Relaxed structures: C2/m Zn2V2O7(110) on P2/c GdTaO4(010)

1 cell of Zn2V2O7(110) on 1 of GdTaO4(010), with [001] along [100]; the film is strained by +4.3% and −0.3% in the plane and −2.3% along its normal. The learned potential PET-MAD placed the film on the substrate, for up to three pairs of terminations. DFT then relaxed up to 6 Å on each side of the interface, with the rest of the substrate held and the rest of the film rigid, and the same atoms of each slab alone.

The interface (8 Gd, 60 O, 8 Ta, 8 V and 8 Zn atoms), relaxed in r2SCAN+rVV10:
92
Lattice="5.141 0 0 0.6189 5.2896 0 0 0 53.76" pbc="T T F"
O 4.016 2.881 6.658
O 2.053 5.063 6.656
Gd 5.294 1.325 7.613
Ta 3.032 3.969 7.762
O 1.66 2.725 8.5
O 4.407 5.21 8.503
O 1.393 0.063 9.308
O 4.055 2.581 9.309
Ta 2.725 1.322 9.996
Gd 0.464 3.968 10.347
O 3.907 0.508 11.18
O 1.541 2.136 11.178
O 4.216 3.185 12.071
O 1.853 4.75 12.071
Gd 0.155 1.322 12.898
Ta 3.035 3.967 13.291
O 1.701 2.689 14.009
O 4.369 5.245 14.009
O 1.391 0.045 14.682
O 4.059 2.6 14.682
Ta 2.725 1.322 15.4
Gd 0.464 3.967 15.793
O 3.907 0.54 16.62
O 1.544 2.105 16.62
O 4.216 3.185 17.533
O 1.853 4.75 17.533
Gd 0.155 1.322 18.359
Ta 3.035 3.967 18.753
O 1.701 2.689 19.47
O 4.369 5.245 19.47
O 1.391 0.045 20.144
O 4.059 2.6 20.144
Ta 2.725 1.322 20.862
Gd 0.464 3.967 21.255
O 3.907 0.54 22.081
O 1.544 2.105 22.081
O 4.21 3.183 22.986
O 1.86 4.755 22.978
Gd 0.155 1.324 23.822
Ta 3.036 3.975 24.197
O 1.697 2.717 24.927
O 4.371 5.231 24.927
O 1.385 0.086 25.569
O 4.055 2.589 25.598
Ta 2.717 1.333 26.328
Gd 0.473 3.979 26.686
O 3.918 0.544 27.529
O 1.569 2.154 27.539
O 1.904 4.86 28.318
O 4.301 3.179 28.469
Zn 5.289 1.329 28.767
V 3.091 4.093 29.291
O 2.191 3.01 30.341
O 3.788 5.185 30.312
O 0.347 1.172 30.692
V 1.309 2.243 31.63
Zn 4.106 0.051 32.013
O 5.524 3.491 32.321
O 2.692 1.642 32.562
O 0.263 1.044 33.238
O 3.249 4.459 33.371
Zn 4.053 2.623 33.717
V 1.661 0.356 34.121
O 2.572 1.375 35.111
O 1.387 4.746 35.324
O 4.724 2.831 35.54
V 0.49 3.85 36.535
Zn 3.237 1.586 36.938
O 4.641 5.008 37.295
O 1.878 3.199 37.44
O 4.559 2.567 38.12
O 1.791 0.755 38.27
Zn 3.19 4.176 38.631
V 0.797 1.908 39.035
O 1.709 2.927 40.025
O 5.046 1.009 40.238
O 3.861 4.384 40.453
V 4.149 0.113 41.449
Zn 2.374 3.138 41.852
O 3.159 1.271 42.209
O 0.955 4.726 42.391
O 0.924 2.224 43.082
O 3.594 4.115 43.067
Zn 1.733 0.449 43.572
V 4.954 3.278 43.862
O 4.091 2.123 44.848
O 0.533 4.254 44.969
O 2.034 0.56 45.607
V 3.256 1.61 46.299
Zn 1.442 4.656 46.609
O 2.518 2.989 46.994
O 4.407 0.716 47.156

The strained slab of C2/m Zn2V2O7(110) alone (28 O, 8 V and 8 Zn atoms), relaxed in r2SCAN+rVV10:
44
Lattice="5.141 0 0 0.6189 5.2896 0 0 0 32" pbc="T T F"
O 2.017 5.05 6.633
O 3.906 2.781 6.794
Zn 4.985 1.111 7.175
V 3.171 4.161 7.494
O 4.392 5.211 8.187
O 0.762 1.517 8.808
O 2.34 3.637 8.937
V 1.47 2.483 9.933
Zn 4.08 0.039 10.22
O 2.843 1.65 10.714
O 5.501 3.557 10.696
O 0.347 1.066 11.382
O 3.231 4.475 11.569
Zn 4.061 2.642 11.929
V 1.668 0.375 12.333
O 2.58 1.394 13.323
O 1.395 4.765 13.536
O 4.732 2.85 13.752
V 0.498 3.869 14.747
Zn 3.245 1.605 15.15
O 4.649 5.027 15.507
O 1.886 3.218 15.652
O 4.567 2.585 16.332
O 1.799 0.773 16.482
Zn 3.198 4.194 16.843
V 0.805 1.927 17.247
O 1.717 2.946 18.237
O 5.054 1.028 18.45
O 3.869 4.402 18.666
V 4.157 0.131 19.661
Zn 2.381 3.157 20.064
O 3.167 1.29 20.421
O 0.963 4.744 20.603
O 0.932 2.242 21.294
O 3.602 4.134 21.279
Zn 1.741 0.468 21.784
V 4.962 3.296 22.074
O 4.099 2.141 23.06
O 0.54 4.273 23.181
O 2.042 0.578 23.819
V 3.264 1.629 24.511
Zn 1.45 4.674 24.821
O 2.526 3.008 25.206
O 4.415 0.735 25.368
